Relaxed surfaces of Al2SbBi (Pmc21)

Miller indices refer to the conventional cell with roughly a = 4.4 Å, b = 7.7 Å, c = 7.3 Å. A slab's termination, or an adsorbate's site, needn't be the most stable one. Unless it was free, the lattice is the bulk crystal's, which may come from another functional.

A (120) slab (12 Al, 6 Bi and 6 Sb atoms), relaxed in RPBE with the first 14 atoms held:
24
Lattice="7.4076 0 0 0 11.9023 0 0 0 22.2913" pbc="T T F"
Sb 0.954 8.605 5.837
Bi 4.652 5.817 6.197
Al 3.433 8.215 6.756
Bi 0.867 0.916 7.012
Al 7.193 6.546 7.044
Al 0.166 10.23 7.892
Al 3.384 0.604 8.023
Sb 4.765 10.183 8.039
Al 3.773 5.231 8.801
Sb 1.015 5.089 8.952
Al 0.186 2.469 9.243
Bi 4.738 2.606 9.367
Bi 1.034 9.296 10.425
Al 3.89 9.433 10.548
Sb 4.714 6.81 10.845
Al 0.063 6.674 10.992
Sb 1.059 1.724 11.755
Al 7.086 11.304 11.761
Al 3.869 1.666 11.899
Al 3.482 5.353 12.758
Bi 4.574 10.98 12.785
Al 7.131 3.698 13.033
Bi 0.944 6.092 13.6
Sb 4.655 3.29 13.957
